Relaxed structures: amorphous Ge32Sb12In5Se51

A learned potential made each cell by melting and quenching, and DFT then relaxed it at 0 K.

A cell of the glass, with its volume free (Ge31In5Sb11Se49), relaxed in r2SCAN+rVV10:
96
Lattice="13.952 0 0 0 13.952 0 0 0 13.952" pbc="T T T"
Se 9.275 5.44 0.095
Se 9.454 9.872 0.189
Ge 5.453 1.392 0.327
Ge 1.261 11.69 0.268
In 7.959 7.712 0.395
Se 2.216 13.879 0.551
Se 12.872 4.534 0.75
In 6.654 11.172 0.664
Sb 11.19 2.416 0.948
Ge 11.577 12.821 1.221
Se 2.565 7.448 1.406
Se 9.163 13.626 1.396
Se 2.314 3.494 1.651
Ge 3.654 5.459 1.872
Se 12.394 8.155 2.529
Se 0.679 11.19 2.485
Se 12.63 0.843 2.562
Ge 9.714 5.564 2.627
Se 5.497 1.111 2.729
In 10.015 9.265 2.724
Se 8.373 3.515 2.776
In 2.719 12.85 2.933
Se 8.055 7.528 3.078
Se 4.837 11.216 3.327
Se 5.122 5.337 3.712
Se 10.675 11.58 3.809
Ge 4.213 8.771 3.902
Sb 12.547 5.987 4.006
Ge 4.877 2.986 4.192
Se 1.193 6.018 4.389
Ge 12.012 0.6 4.97
Se 9.381 0.656 5.041
Sb 2.309 2.636 4.97
Sb 12.495 10.193 5.037
Se 2.659 0.061 5.26
Se 12.297 3.007 5.256
Sb 8.916 3.31 5.285
Se 2.359 9.595 5.326
Ge 6.045 12.237 5.299
Se 7.604 10.446 5.644
Ge 5.993 8.638 5.94
Se 6.394 2.945 6.063
Ge 1.727 7.507 6.188
Se 10.591 8.881 6.253
Ge 12.124 7.073 6.505
Se 3.681 6.311 6.88
Se 7.372 6.878 6.955
Ge 5.643 0.292 7.167
Sb 13.43 11.789 7.323
Se 4.435 11.895 7.352
Ge 9.604 0.397 7.458
Se 10.615 5.583 7.676
In 11.986 3.213 7.834
Se 0.504 4.443 7.762
Sb 2.724 3.072 7.871
Sb 1.197 0.586 8.03
Ge 0.034 7.738 8.032
Ge 5.252 9.764 8.014
Se 7.712 13.069 8.201
Se 9.386 2.553 8.354
Ge 11.619 13.294 8.548
Ge 13.333 9.854 9.132
Ge 3.257 6.734 9.18
Se 3.17 9.147 9.177
Ge 6.959 7.259 9.26
Se 12.926 1.265 9.419
Se 5.416 1.714 9.56
Se 6.882 9.589 9.749
Ge 10.674 6.519 9.934
Sb 0.733 6.009 9.993
Se 2.252 13.407 10.101
Ge 7.622 0.737 10.218
Se 5.199 5.883 10.215
Sb 10.952 9.213 10.289
Se 10.603 12.55 10.561
Se 8.448 6.125 10.701
Ge 0.914 10.256 11.056
Ge 3.87 0.854 11.218
Se 11.6 4.668 11.183
Ge 3.387 10.936 11.249
Ge 10.573 1.006 11.462
Se 2.607 2.892 11.684
Se 7.095 12.856 11.925
Se 0.612 8.045 12.089
Se 13.509 11.636 12.541
Sb 12.091 8.676 12.998
Ge 8.706 0.38 13.115
Ge 3.645 7.392 13.079
Ge 4.775 13.222 13.081
Se 12.352 0.776 13.234
Se 7.404 2.396 13.339
Ge 11.562 5.929 13.26
Se 5.861 8.628 13.271
Ge 3.774 3.132 13.731
Se 3.12 10.285 13.674
Se 5.05 5.209 13.842

A cell of the glass, with its volume free (Ge32In5Sb13Se52), relaxed in r2SCAN+rVV10:
102
Lattice="14.1249 0 0 0 14.1249 0 0 0 14.1249" pbc="T T T"
Ge 6.144 8.944 0.383
Se 10.007 10.163 0.365
Se 7.616 14.036 0.474
Se 11.635 0.158 0.684
Se 7.626 7.048 0.927
Se 0.649 11.918 0.943
Sb 2.582 7.699 1.095
Se 4.327 12.156 1.359
Se 10.815 4.04 1.476
Ge 5.908 5.197 1.607
Se 1.488 1.226 2.072
Ge 8.754 2.502 2.202
Ge 2.348 3.76 2.292
Se 0.152 5.075 2.32
Sb 4.402 9.677 2.405
Se 11.809 7.855 2.477
In 9.176 8.609 2.598
Ge 2.081 12.899 2.788
Se 5.325 1.21 3.027
Se 1.2 8.763 3.138
Sb 12.784 10.391 3.114
Ge 10.606 13.789 3.117
Se 7.036 10.287 3.282
Se 7.543 4.376 3.446
Sb 12.462 3.227 3.487
Se 10.167 10.905 3.818
Se 13.05 13.601 3.963
Se 4.343 6.503 4.234
Se 10.064 1.818 4.25
Ge 0.987 6.581 4.405
Ge 5.95 2.897 4.575
Ge 12.5 7.002 4.665
Se 2.118 3.245 4.769
Se 11.089 4.999 4.839
Sb 5.946 13.692 4.993
Se 8.751 7.39 5.054
Ge 4.119 4.354 5.358
Ge 6.932 9.049 5.362
Se 13.511 10.301 5.64
Ge 1.426 0.917 5.851
Se 3.38 11.206 6.011
Ge 12.843 12.549 6.091
Ge 10.837 8.218 6.166
Ge 10.007 10.564 6.177
Se 6.925 1.607 6.303
Sb 4.714 7.96 6.437
Ge 3.58 13.614 6.371
Se 10.624 12.719 6.924
Se 7.767 10.608 6.974
Se 14.1 4.991 7.055
Se 1.679 8.218 7.095
Se 12.411 1.94 7.223
Ge 6.33 5.74 7.357
Ge 0.62 2.6 7.601
In 11.363 4.355 7.686
Se 4.133 4.511 7.659
Se 8.878 3.549 7.869
Se 0.207 13.21 7.865
Se 10.599 7.064 8.238
Ge 2.386 10.528 8.2
Ge 0.876 6.592 8.616
Se 3.875 13.814 8.768
Se 4.665 9.57 9.237
Se 13.152 9.937 9.206
Sb 5.917 12.38 9.346
Se 7.841 0.258 9.384
Sb 12.292 13.998 9.581
Se 1.445 2.873 9.806
Se 6.646 6.05 9.814
Sb 12.707 7.449 9.943
Ge 8.247 4.233 10.032
Se 9.69 11.153 9.982
Se 12.01 4.598 10.315
Se 4.745 2.458 10.409
Ge 2.43 5.978 10.539
In 13.258 2.283 10.786
Ge 7.071 2.103 10.88
Ge 3.517 8.332 10.926
Sb 8.574 8.908 11.007
Ge 11.86 10.602 11.065
Ge 9.435 13.433 11.105
Se 1.886 10.062 11.669
Se 13.035 12.581 11.731
Ge 9.966 4.826 11.804
Sb 4.703 4.546 11.945
Se 5.39 12.644 11.876
Se 0.539 6.42 12.116
Se 9.929 2.345 12.212
Se 2.209 0.134 12.32
Sb 11.06 8.411 12.51
Ge 7.678 12.589 12.737
Se 4.798 7.654 12.898
Ge 6.219 1.422 13.189
Ge 7.919 10.217 13.28
Se 13.651 2.92 13.355
In 2.751 11.934 13.372
Se 2.816 3.532 13.481
Sb 0.575 8.641 13.479
Se 6.884 3.818 13.764
Ge 11.432 2.362 13.987
In 0.159 0.338 14.102
Ge 3.676 1.293 14.095

A cell of the glass, with its volume free (Ge32In5Sb11Se50), relaxed in r2SCAN+rVV10:
98
Lattice="13.9661 0 0 0 13.9661 0 0 0 13.9661" pbc="T T T"
Se 4.572 9.475 0.003
Se 3.219 4.509 0.101
Se 12.786 9.581 0.113
Se 4.199 0.793 0.639
Se 6.822 12.346 0.92
Se 6.672 3.278 1.123
Ge 8.42 10.597 1.195
In 1.723 0.234 1.547
Ge 0.862 4.253 1.491
Se 12.938 13.261 1.51
Se 9.518 0.081 1.648
Ge 12.023 3.391 1.821
Se 10.986 6.93 1.82
Se 7.533 8.55 1.847
Sb 9.541 4.677 1.893
Ge 4.616 4.289 2.007
Se 5.097 6.605 2.239
Ge 11.499 1.055 2.639
Ge 2.187 7.598 2.571
Se 2.703 12.075 2.855
Sb 7.141 0.31 3.092
Se 9.906 11.032 3.127
Se 13.841 8.641 3.545
Se 1.572 5.457 3.591
Se 2.175 1.808 3.814
Ge 4.657 2.757 4.028
In 9.218 8.402 3.957
Sb 5.971 10.407 4.176
Ge 12.871 6.393 4.283
Se 8.923 5.753 4.424
Ge 8.071 12.085 4.359
Se 8.259 2.247 4.494
In 6.348 6.276 4.482
Ge 2.899 13.616 4.7
Se 11.598 13.921 4.747
Se 3.318 8.515 4.788
Se 5.158 0.089 5.448
Se 12.263 3.464 5.518
Ge 1.143 9.352 5.456
Se 11.335 8.272 5.637
Se 7.054 8.591 5.731
Se 0.138 11.447 5.65
Ge 13.469 1.282 5.833
Se 4.9 4.554 5.791
Ge 5.342 11.801 6.39
Ge 8.971 1.319 6.576
Ge 8.819 12.7 6.648
Ge 13.719 6.284 6.755
In 3.242 6.622 6.8
Ge 1.76 12.825 6.811
Se 1.503 4.602 6.982
Ge 10.526 3.247 7.088
Sb 8.641 5.205 7.323
Se 10.791 11.5 7.254
Ge 10.485 7.265 7.649
Se 1.021 8.281 7.578
Se 3.41 11.184 7.619
Se 6.948 2.06 7.813
Se 6.991 12.097 8.102
Se 12.834 0.556 8.243
Se 5.075 7.076 8.63
Se 2.81 1.76 8.747
Se 12.32 6.095 8.701
Sb 10.067 9.702 8.991
Ge 11.54 2.423 9.21
Ge 1.214 13.93 9.163
Ge 1.2 3.537 9.254
Ge 8.073 2.463 9.813
Se 8.951 4.643 9.898
Sb 4.849 4.819 9.911
Se 9.837 0.825 9.963
Sb 7.137 9.428 10.264
Se 12.336 9.712 10.306
Se 2.42 5.035 10.756
Ge 1.949 11.461 10.875
Se 2.549 8.834 11.035
Se 4.393 12.165 11.169
Sb 12.771 3.461 11.309
Se 7.836 11.681 11.419
Ge 0.043 1.028 11.475
Ge 4.715 9.735 11.572
Se 6.716 2.125 11.737
Se 5.845 5.941 12.093
Se 8.491 8.189 12.16
Ge 11.623 10.724 12.359
Ge 3.294 2.315 12.714
Ge 9.234 10.358 12.827
Ge 7.163 4.154 12.942
Sb 12.265 13.351 12.931
Sb 9.624 0.638 13.011
Se 9.564 4.76 13.062
Ge 11.163 2.845 13.419
Sb 12.091 7.112 13.445
Se 1.558 11.795 13.394
Se 0.911 1.956 13.579
Ge 1.993 9.172 13.589
Se 0.513 6.241 13.883
In 4.25 12.194 13.906

A cell of the glass, with its volume free (Ge32In5Sb13Se52), relaxed in r2SCAN+rVV10:
102
Lattice="14.0866 0 0 0 14.0866 0 0 0 14.0866" pbc="T T T"
Ge 11.929 0.947 0.174
Ge 6.731 9.136 0.278
Sb 3.337 4.637 0.581
Se 10.738 3.659 0.887
Ge 13.818 9.769 1.112
Se 2.884 13.34 1.133
Se 9.839 14.049 1.216
Se 5.122 2.38 1.314
Ge 8.421 5.749 1.256
Ge 12.196 7.947 1.457
Ge 7.214 11.37 1.503
Se 6.211 7.169 1.635
Se 1.978 9.467 1.734
Ge 9.134 2.138 1.959
Ge 7.089 3.597 2.052
Se 10.139 8.949 2.169
Se 12.798 11.539 2.281
Se 0.035 4.773 2.496
In 0.748 13.061 2.617
Se 13.216 1.044 2.938
Se 5.235 10.527 2.912
Ge 4.06 12.548 3.047
Ge 13.47 6.894 3.286
Se 3.306 6.363 3.458
Se 5.921 13.994 3.619
Ge 4.745 2.081 3.704
Ge 1.602 8.123 3.733
Se 8.96 5.649 3.752
Sb 2.092 2.121 3.869
Ge 11.149 4.296 4.125
Se 9.54 12.17 4.126
Ge 1.737 4.729 4.214
Ge 9.959 7.831 4.272
In 11.267 0.173 4.444
Se 9.658 2.238 4.427
Se 6.297 3.732 4.388
Se 2.299 12.496 4.728
Se 8.026 8.886 5.24
Ge 2.686 9.558 5.609
Sb 7.34 12.282 5.62
Sb 12.29 7.414 5.659
Ge 0.885 0.574 5.885
Ge 10.682 10.894 6.048
Se 0.862 5.75 6.233
Se 13.173 2.502 6.549
Se 10.912 5.355 6.473
Se 12.16 12.94 6.623
Se 7.842 0.522 6.708
Sb 3.9 3.848 6.728
Se 4.527 7.872 6.693
Se 0.847 9.415 7.245
Sb 4.664 1.117 7.388
Se 7.53 5.515 7.409
In 8.357 8.068 7.694
Se 4.645 11.712 7.7
Se 8.826 11.292 7.782
Sb 1.189 3.616 7.904
Se 2.098 0.811 8.087
Se 9.839 2.655 8.201
Ge 12.075 3.903 8.409
Ge 4.873 9.452 8.419
Ge 1.897 7.567 8.517
Se 10.819 8.131 8.581
Ge 8.934 13.602 8.59
Sb 5.124 5.662 8.652
Ge 11.457 13.805 8.843
Sb 2.408 11.885 9.194
Ge 8.486 4.249 9.27
Se 6.773 8.766 9.655
Se 13.976 6.991 10.024
Se 12.167 11.768 10.04
Ge 5.306 1.267 10.085
Ge 12.614 1.72 10.146
Se 3.108 9.412 10.079
Se 6.367 3.645 10.214
Ge 10.725 9.784 10.252
Se 7.2 13.714 10.268
Se 2.779 4.269 10.536
Se 9.723 5.392 10.922
Se 0.356 0.384 11.177
Se 3.325 12.826 11.425
Ge 1.009 5.574 11.523
Sb 8.528 10.464 11.679
Ge 5.336 11.368 11.742
Se 10.816 1.184 11.763
Ge 4.187 7.361 11.984
Se 13.495 4.019 12.42
Ge 11.897 9.199 12.365
Sb 3.438 2.691 12.492
In 9.586 3.376 12.583
Se 8.122 8.081 12.689
Se 14.069 10.241 12.81
Ge 8.273 13.856 12.801
In 12.554 12.678 12.863
Se 7.414 2.081 13.102
Sb 0.726 1.951 13.255
Se 2.023 6.776 13.322
Se 11.925 7.035 13.357
Se 4.52 9.449 13.36
Sb 5.752 5.686 13.54
Se 10.44 10.799 13.523
Se 6.058 12.778 13.768

A cell of the glass, with its volume free (Ge32In5Sb11Se50), relaxed in r2SCAN+rVV10:
98
Lattice="13.9195 0 0 0 13.9195 0 0 0 13.9195" pbc="T T T"
Ge 4.003 11.503 0.036
Ge 2.89 8.01 0.096
Se 2.64 2.399 0.287
Se 0.563 8.086 0.265
Se 12.003 10.96 0.288
Se 3.793 5.816 0.387
Se 7.968 11.45 0.479
Sb 7.338 7.078 0.935
Ge 0.838 10.456 1.143
Sb 9.659 3.393 1.237
Ge 5.353 1.282 1.296
Ge 1.6 0.363 1.57
Sb 13.134 3.91 1.601
Se 7.113 3.733 1.698
Se 3.528 9.644 1.687
Se 3.852 13.138 1.948
Sb 1.993 3.901 2.361
Sb 12.539 6.551 2.567
Se 7.292 0.117 2.674
Se 10.342 9.331 2.939
Se 12.247 13.915 2.96
Ge 8.878 7.483 3.083
Sb 8.432 11.348 3.051
Se 10.263 5.585 3.491
Se 6.284 9.854 3.59
Se 1.634 1.672 3.767
Ge 12.926 2.196 3.858
Ge 7.225 4.056 4.209
Se 5.51 6.209 4.203
Se 13.623 10.773 4.291
Ge 10.315 13.668 4.501
Se 9.935 2.278 4.648
Ge 6.101 0.404 4.701
Se 5.215 2.602 4.761
Ge 7.103 7.948 4.75
Sb 4.077 12.538 5.151
Ge 13.753 13.014 5.38
Se 3.19 8.788 5.645
Se 13.398 6.751 5.692
Se 2.491 4.616 5.827
In 11.21 9.355 6.017
In 0.648 9.219 6.117
Se 7.61 0.038 6.549
Ge 10.82 3.537 6.515
Ge 4.19 6.292 6.482
Ge 10.857 6.221 6.586
Se 11.522 12.716 6.631
Se 5.733 11.28 6.832
Se 13.024 2.534 6.868
Se 3.218 0.236 7.046
Ge 7.581 2.464 7.154
Ge 0.867 5.524 7.287
Ge 7.371 8.071 7.251
Se 8.071 5.782 7.598
Ge 4.04 9.803 7.67
Ge 1.32 12.547 7.697
Se 8.966 9.598 8.144
Se 13.397 9.845 8.333
Se 9.783 2.479 8.488
In 5.505 13.464 8.529
In 11.762 0.592 8.555
In 5.382 4.94 8.825
Se 2.199 7.037 8.783
Se 5.52 8.248 8.766
Se 11.705 6.131 8.946
Se 5.985 2.192 9.11
Sb 13.492 4.02 9.125
Ge 2.456 10.881 9.258
Se 2.551 3.19 9.361
Se 0.312 13.896 9.559
Ge 9.314 5.671 9.877
Ge 9.248 8.267 10.195
Ge 0.92 9 10.209
Se 7.616 13.093 10.163
Se 3.987 12.351 10.431
Ge 2.52 5.287 10.533
Se 10.726 13.182 10.78
Ge 2.02 1.325 10.977
Se 11.372 9.152 10.993
Ge 7.462 1.502 11.203
Se 11.561 3.134 11.535
Se 6.483 5.218 11.468
Se 7.472 9.296 11.478
Se 0.52 5.476 11.766
Se 3.883 8.461 11.882
Sb 13.026 11.93 11.901
Ge 4.395 6.09 11.99
Ge 6.08 12.108 12.026
Ge 11.097 1.006 12.379
Sb 0.237 2.848 12.573
Se 5.523 0.62 12.714
Se 1.745 11.387 12.859
Sb 9.265 5.644 13.245
Ge 10.825 9.097 13.306
Se 13.139 0.225 13.374
Ge 8.39 9.223 13.672
Se 9.22 1.097 13.807
Se 11.572 6.805 13.894

A cell of the glass, with its volume free (Ge32In5Sb13Se52), relaxed in r2SCAN+rVV10:
102
Lattice="14.1971 0 0 0 14.1971 0 0 0 14.1971" pbc="T T T"
Ge 5.551 0.255 0.096
Ge 7.523 1.814 0.068
Se 1.713 4.354 0.236
Se 7.513 9.11 0.281
Se 0.562 10.723 0.298
Ge 2.743 11.94 0.49
Ge 1.787 8.447 0.637
Ge 3.469 2.927 0.979
Se 8.656 5.407 1.058
Se 3.927 9.814 1.337
Sb 0.486 0.382 1.42
Sb 4.622 6.504 1.351
Se 11.077 9.161 1.373
Se 11.691 13.755 1.576
Ge 7.233 7.15 1.685
Se 12.92 6.109 1.768
Se 7.582 12.124 1.839
Se 5.317 4.025 1.95
Ge 0.316 4.432 2.225
Ge 4.341 13.483 2.222
Se 8.137 1.843 2.411
Se 2.85 1.278 2.608
Ge 13.679 10.752 2.589
Ge 11.084 1.871 2.852
In 9.233 10.225 2.858
Ge 13.595 2.264 3.003
Se 0.708 12.862 3.351
Ge 7.734 13.955 3.401
Se 1.963 5.246 3.781
Se 8.143 7.895 3.825
Se 1.234 9.213 3.882
Se 10.508 4.544 4.236
In 2.979 11.296 4.208
Ge 12.65 5.944 4.284
Se 5.602 0.012 4.431
Sb 5.838 11.299 4.886
Se 4.65 6.759 4.987
Se 11.847 8.213 5.003
Se 11.283 0.671 5.072
Se 0.53 1.715 5.052
Se 9.989 11.181 5.196
Ge 9.39 13.478 5.177
Ge 6.185 8.554 5.296
Se 7.027 3.316 5.624
Ge 1.33 3.857 5.559
Ge 13.864 9.209 5.788
Sb 9.028 5.058 6.213
Sb 13.375 11.821 6.177
Se 1.783 12.206 6.49
In 5.153 4.926 6.724
Se 13.766 4.897 6.778
Se 3.078 3.347 7.11
Se 7.69 8.512 7.234
Se 8.51 13.637 7.375
In 7.598 1.813 7.775
Sb 3.908 9.576 7.804
Sb 6.168 11.387 7.76
Se 4.663 13.607 7.896
Sb 12.064 2.338 7.956
Ge 0.117 8.222 8.096
Se 0.894 0.903 8.327
Se 9.682 3.498 8.304
Sb 11.763 7.545 8.664
Se 1.997 6.92 8.772
Ge 13.032 11.486 8.831
In 1.017 4.467 8.94
Ge 2.596 11.706 8.861
Se 6.199 5.219 9.123
Ge 6.838 7.456 9.186
Sb 10.674 10.197 9.206
Se 0.63 10.092 9.568
Se 11.402 0.429 9.671
Ge 13.621 13.754 9.704
Se 12.654 4.009 9.944
Se 6.267 2.112 10.011
Ge 4.785 0.259 10.124
Se 4.946 8.713 10.106
Ge 2.314 1.076 10.3
Se 8.577 8.21 10.623
Se 2.456 3.407 10.855
Ge 3.498 6.669 11.166
Ge 12.185 7.033 11.274
Se 0.705 14.097 11.715
Se 9.007 4.534 11.773
Se 7.158 11.558 11.963
Ge 9.846 6.679 12.101
Sb 11.034 10.549 12.085
Se 3.378 11.747 12.231
Ge 5.374 13.092 12.197
Sb 13.842 3.277 12.253
Se 14.029 5.88 12.325
Se 2.315 8.534 12.328
Se 12.98 8.932 12.485
Se 9.027 0.368 12.829
Ge 4.668 9.465 12.944
Se 5.399 6.575 13.07
Se 3.983 1.754 13.22
Sb 11.636 0.496 13.368
Ge 7.177 4.387 13.475
Ge 9.735 8.679 13.661
Ge 8.896 12.19 13.655
Se 11.806 2.99 13.997
